Relaxed crystal structures

Cu6GaO8 (Fm-3m), relaxed in r2SCAN:
{"group": "Fm-3m", "cell": {"a": 9.011}, "sites": [["Cu", "24d", 0, 0.25, 0.25], ["Ga", "4a", 0, 0, 0], ["O", "32f", 0.1386, 0.1386, 0.1386]]}

Cu6TiO8 (I422), relaxed in r2SCAN:
{"group": "I422", "cell": {"a": 6.383, "c": 9.062}, "sites": [["Cu", "4c", 0, 0.5, 0], ["Cu", "8j", 0.2644, 0.7644, 0.25], ["Ti", "2a", 0, 0, 0], ["O", "16k", 0.0179, 0.2726, 0.8643]]}

Cu2SiO4 (I41/amd), relaxed in r2SCAN:
{"group": "I4_1/amd", "origin": 2, "cell": {"a": 5.388, "c": 10.152}, "sites": [["Cu", "8c", 0, 0, 0], ["Si", "4b", 0, 0.25, 0.375], ["O", "16h", 0, 1.003, 0.715]]}
